Relaxed structures: amorphous Hf0.6Ta0.4O1.6N0.4 on GaN

The learned potential PET-MAD made the insulator by melting and quenching. DFT then relaxed each cell, the stacks only partly.

A periodic stack with two interfaces, and hydrogen caps where the channel is cut (Ga120H18Hf21N136O62Ta14), relaxed in r2SCAN:
371
Lattice="9.5674 5.5237 0 -9.5674 5.5237 0 0 0 44.3958" pbc="T T T"
Ga -1.613 2.69 0.024
Ga -9.529 5.53 0.041
Ga -6.345 5.489 0.044
Ga -3.186 5.491 0.003
Ga 0.001 5.562 0.017
Ga -4.796 8.262 -0.003
Ga -1.6 8.284 0.046
Ga 1.605 2.782 0.057
Ga 6.336 5.499 0.087
N 0.008 1.845 0.646
N -1.567 4.563 0.623
N 1.581 4.641 0.648
N 7.985 4.618 0.64
N -6.372 7.333 0.644
N -3.196 7.345 0.639
N 0.006 7.388 0.645
N 3.175 7.375 0.615
N -4.769 4.561 0.656
N 4.728 4.575 0.653
N 6.352 7.35 0.65
N 1.619 10.111 0.665
Ga -3.2 1.847 2.594
Ga -0.001 1.844 2.6
Ga -4.782 4.591 2.588
Ga -1.589 4.598 2.583
Ga 1.595 4.617 2.591
Ga 4.767 4.599 2.596
Ga 7.977 4.606 2.597
Ga -6.373 7.358 2.595
Ga -3.194 7.361 2.59
Ga 0.008 7.371 2.592
Ga 3.188 7.371 2.561
Ga 1.602 10.118 2.598
N 0 0 3.237
N -4.784 2.762 3.237
N -1.595 2.762 3.237
N 1.595 2.762 3.237
N 4.784 2.762 3.237
N -6.378 5.524 3.237
N -3.189 5.524 3.237
N 0 5.524 3.237
N 3.189 5.524 3.237
N 6.378 5.524 3.237
N -1.595 8.286 3.237
N 1.595 8.286 3.237
Ga 0 0 5.194
Ga -4.784 2.762 5.194
Ga -1.595 2.762 5.194
Ga 1.595 2.762 5.194
Ga 4.784 2.762 5.194
Ga -6.378 5.524 5.194
Ga -3.189 5.524 5.194
Ga 0 5.524 5.194
Ga 3.189 5.524 5.194
Ga 6.378 5.524 5.194
Ga -1.595 8.286 5.194
Ga 1.595 8.286 5.194
N -3.189 1.841 5.835
N 0 1.841 5.835
N 3.189 1.841 5.835
N -7.973 4.603 5.835
N -4.784 4.603 5.835
N -1.595 4.603 5.835
N 1.595 4.603 5.835
N 4.784 4.603 5.835
N 7.973 4.603 5.835
N -3.189 7.365 5.835
N 0 7.365 5.835
N 3.189 7.365 5.835
Ga -3.189 1.841 7.792
Ga 0 1.841 7.792
Ga 3.189 1.841 7.792
Ga -7.973 4.603 7.792
Ga -4.784 4.603 7.792
Ga -1.595 4.603 7.792
Ga 1.595 4.603 7.792
Ga 4.784 4.603 7.792
Ga 7.973 4.603 7.792
Ga -3.189 7.365 7.792
Ga 0 7.365 7.792
Ga 3.189 7.365 7.792
N 0 0 8.432
N -4.784 2.762 8.432
N -1.595 2.762 8.432
N 1.595 2.762 8.432
N 4.784 2.762 8.432
N -6.378 5.524 8.432
N -3.189 5.524 8.432
N 0 5.524 8.432
N 3.189 5.524 8.432
N 6.378 5.524 8.432
N -1.595 8.286 8.432
N 1.595 8.286 8.432
Ga 0 0 10.389
Ga -4.784 2.762 10.389
Ga -1.595 2.762 10.389
Ga 1.595 2.762 10.389
Ga 4.784 2.762 10.389
Ga -6.378 5.524 10.389
Ga -3.189 5.524 10.389
Ga 0 5.524 10.389
Ga 3.189 5.524 10.389
Ga 6.378 5.524 10.389
Ga -1.595 8.286 10.389
Ga 1.595 8.286 10.389
N -3.189 1.841 11.029
N 0 1.841 11.029
N 3.189 1.841 11.029
N -7.973 4.603 11.029
N -4.784 4.603 11.029
N -1.595 4.603 11.029
N 1.595 4.603 11.029
N 4.784 4.603 11.029
N 7.973 4.603 11.029
N -3.189 7.365 11.029
N 0 7.365 11.029
N 3.189 7.365 11.029
H -3.189 1.841 12.049
H 0 1.841 12.049
H 3.189 1.841 12.049
H -7.973 4.603 12.049
H -1.595 4.603 12.049
H 4.784 4.603 12.049
H -3.189 7.365 12.049
H 0 7.365 12.049
H 3.189 7.365 12.049
H -3.189 1.841 16.009
H 0 1.841 16.009
H 3.189 1.841 16.009
H -7.973 4.603 16.009
H -1.595 4.603 16.009
H 4.784 4.603 16.009
H -3.189 7.365 16.009
H 0 7.365 16.009
H 3.189 7.365 16.009
N -3.189 1.841 17.029
N 0 1.841 17.029
N 3.189 1.841 17.029
N -7.973 4.603 17.029
N -4.784 4.603 17.029
N -1.595 4.603 17.029
N 1.595 4.603 17.029
N 4.784 4.603 17.029
N 7.973 4.603 17.029
N -3.189 7.365 17.029
N 0 7.365 17.029
N 3.189 7.365 17.029
Ga 0 0 17.669
Ga -4.784 2.762 17.669
Ga -1.595 2.762 17.669
Ga 1.595 2.762 17.669
Ga 4.784 2.762 17.669
Ga -6.378 5.524 17.669
Ga -3.189 5.524 17.669
Ga 0 5.524 17.669
Ga 3.189 5.524 17.669
Ga 6.378 5.524 17.669
Ga -1.595 8.286 17.669
Ga 1.595 8.286 17.669
N 0 0 19.626
N -4.784 2.762 19.626
N -1.595 2.762 19.626
N 1.595 2.762 19.626
N 4.784 2.762 19.626
N -6.378 5.524 19.626
N -3.189 5.524 19.626
N 0 5.524 19.626
N 3.189 5.524 19.626
N 6.378 5.524 19.626
N -1.595 8.286 19.626
N 1.595 8.286 19.626
Ga -3.189 1.841 20.266
Ga 0 1.841 20.266
Ga 3.189 1.841 20.266
Ga -7.973 4.603 20.266
Ga -4.784 4.603 20.266
Ga -1.595 4.603 20.266
Ga 1.595 4.603 20.266
Ga 4.784 4.603 20.266
Ga 7.973 4.603 20.266
Ga -3.189 7.365 20.266
Ga 0 7.365 20.266
Ga 3.189 7.365 20.266
N -3.189 1.841 22.223
N 0 1.841 22.223
N 3.189 1.841 22.223
N -7.973 4.603 22.223
N -4.784 4.603 22.223
N -1.595 4.603 22.223
N 1.595 4.603 22.223
N 4.784 4.603 22.223
N 7.973 4.603 22.223
N -3.189 7.365 22.223
N 0 7.365 22.223
N 3.189 7.365 22.223
Ga 0 0 22.863
Ga -4.784 2.762 22.863
Ga -1.595 2.762 22.863
Ga 1.595 2.762 22.863
Ga 4.784 2.762 22.863
Ga -6.378 5.524 22.863
Ga -3.189 5.524 22.863
Ga 0 5.524 22.863
Ga 3.189 5.524 22.863
Ga 6.378 5.524 22.863
Ga -1.595 8.286 22.863
Ga 1.595 8.286 22.863
N 0 0 24.82
N -4.784 2.762 24.82
N -1.595 2.762 24.82
N 1.595 2.762 24.82
N 4.784 2.762 24.82
N -6.378 5.524 24.82
N -3.189 5.524 24.82
N 0 5.524 24.82
N 3.189 5.524 24.82
N 6.378 5.524 24.82
N -1.595 8.286 24.82
N 1.595 8.286 24.82
Ga 0.016 1.83 25.434
Ga -1.59 4.608 25.419
Ga -7.974 4.607 25.486
Ga -4.797 4.603 25.455
Ga 1.593 4.601 25.455
Ga 4.788 4.611 25.476
Ga 7.976 4.611 25.483
Ga -6.373 7.358 25.47
Ga -3.188 7.38 25.47
Ga 0.002 7.371 25.483
Ga 3.181 7.366 25.479
Ga 6.366 7.363 25.47
N -1.595 4.618 27.338
N 0.048 1.821 27.356
N -3.211 1.866 27.442
N -7.97 4.615 27.429
N -4.809 4.615 27.4
N 1.586 4.598 27.397
N 4.795 4.642 27.429
N 7.977 4.63 27.431
N -6.356 7.354 27.42
N -3.191 7.405 27.445
N 3.168 7.367 27.435
N 0.001 7.378 27.454
Ga -1.546 2.756 27.878
Ga -3.205 5.535 27.921
Ga 1.605 2.765 28.022
Ga 0.005 5.522 28.027
Ga 3.171 5.53 28.043
Ga 0.009 0.016 28.116
Ga -4.817 2.786 28.082
Ga 4.759 2.795 28.062
Ga -6.378 5.519 28.097
Ga 6.388 5.557 28.104
Ga -1.583 8.314 28.08
Ga 1.599 8.308 28.109
O -1.244 2.773 29.686
O -0.225 5.339 29.846
O -3.124 5.35 29.758
O 1.901 2.62 29.859
O 4.722 3.043 29.907
O 3.008 5.287 29.855
O 1.478 8.512 29.944
O 4.409 8.478 29.874
N 0.04 0.144 30.032
O -6.516 5.455 29.997
O 6.555 5.595 29.975
O -1.582 8.528 29.953
Ta -1.734 4.516 30.586
Ta 1.592 0.922 30.991
Hf 6.272 3.696 31.048
Ta 3.054 3.944 31.122
Hf 0.038 9.156 31.124
Hf -1.68 1.178 31.165
Ta -6.115 3.679 31.297
O -2.66 2.976 31.491
O 0.119 1.793 32.092
O 7.924 4.72 32.124
O 2.669 2.194 32.186
N 4.605 4.343 32.218
N -7.837 4.777 32.166
O 2.862 7.664 32.269
O 1.72 4.702 32.412
O -1.76 5.19 32.37
O -4.806 4.169 32.474
O -0.072 7.607 32.478
N -3.255 7.807 32.58
O 6.993 6.805 33.164
Hf -2.84 3.434 33.44
Hf 1.642 6.556 33.365
Hf -1.724 6.888 33.533
Hf 1.159 2.83 33.688
Ta 4.942 3.123 33.746
O -0.951 3.305 34.195
Hf -7.919 4.862 34.227
Ta 7.556 5.331 34.283
O 3.166 3.272 34.506
O -0.33 10.036 34.486
O -0.015 6.289 34.636
O 1.327 1.18 34.664
O -2.58 5.267 34.757
O 1.686 8.325 34.752
N 6.107 4.153 34.867
O 2.868 6.108 35.011
N -4.005 3.145 35.169
O -4.458 7.052 35.169
O 1.031 4.081 35.29
O -6.11 4.734 35.297
O -1.722 7.809 35.574
O 7.646 6.486 35.729
Hf -0.768 4.685 35.763
Hf 3.595 7.894 35.796
Ta -4.315 5.04 35.863
Hf 2.766 4.341 36.268
Hf 0.368 7.878 36.361
Ta -3.366 8.149 36.555
Hf -3.008 2.109 36.938
O 4.743 6.658 36.908
O 4.477 3.562 37.003
O 0.192 5.988 37.223
O -1.861 3.836 37.284
O -3.289 6.314 37.276
N 2.295 8.331 37.346
O 1.6 3.027 37.436
O -0.321 9.325 37.402
N -4.607 4.04 37.598
O -7.125 5.829 37.978
O -2.913 9.293 37.983
O 2.869 5.29 38.114
O 6.754 6.24 38.31
Ta -6.392 4.119 38.4
Hf 4.951 5.155 38.541
O -0.233 1.116 38.798
Ta 1.461 1.746 38.786
Hf -1.233 10.262 38.914
Ta -2.883 5.015 38.997
Hf 1.002 5.272 39.009
O 1.575 3.51 39.942
N -1.138 5.544 39.9
N -4.257 5.859 39.943
O 4.693 3.821 40.142
O 4.562 6.593 40.137
O -1.702 8.466 40.112
O 0.485 9.86 40.1
N 1.469 6.772 40.195
N -3.053 3.5 40.283
N -6.335 3.716 40.313
O 7.13 5.37 40.506
O -7.236 6.663 40.504
Hf -0.3 7.429 41.176
Hf 3.104 2.859 41.275
Hf 6.282 7.108 41.325
Ta 3.04 7.243 41.287
Hf 6.419 3.72 41.433
Ta -4.621 4.586 41.369
Ta -7.917 4.692 41.507
Hf -1.54 4.408 41.68
N 4.749 8.139 42.368
N 1.518 8.401 42.375
O -1.723 2.531 42.514
O 4.801 2.782 42.521
N -3.174 5.203 42.542
O -0.269 5.768 42.545
O 3.038 5.805 42.513
O -6.172 5.284 42.552
O -9.087 5.571 42.649
O -1.667 8.322 42.601
O 1.858 3.02 42.686
O 6.166 5.415 42.667
Ga 1.589 8.296 44.32
Ga 4.77 8.26 44.287
Ga 3.168 5.538 44.355
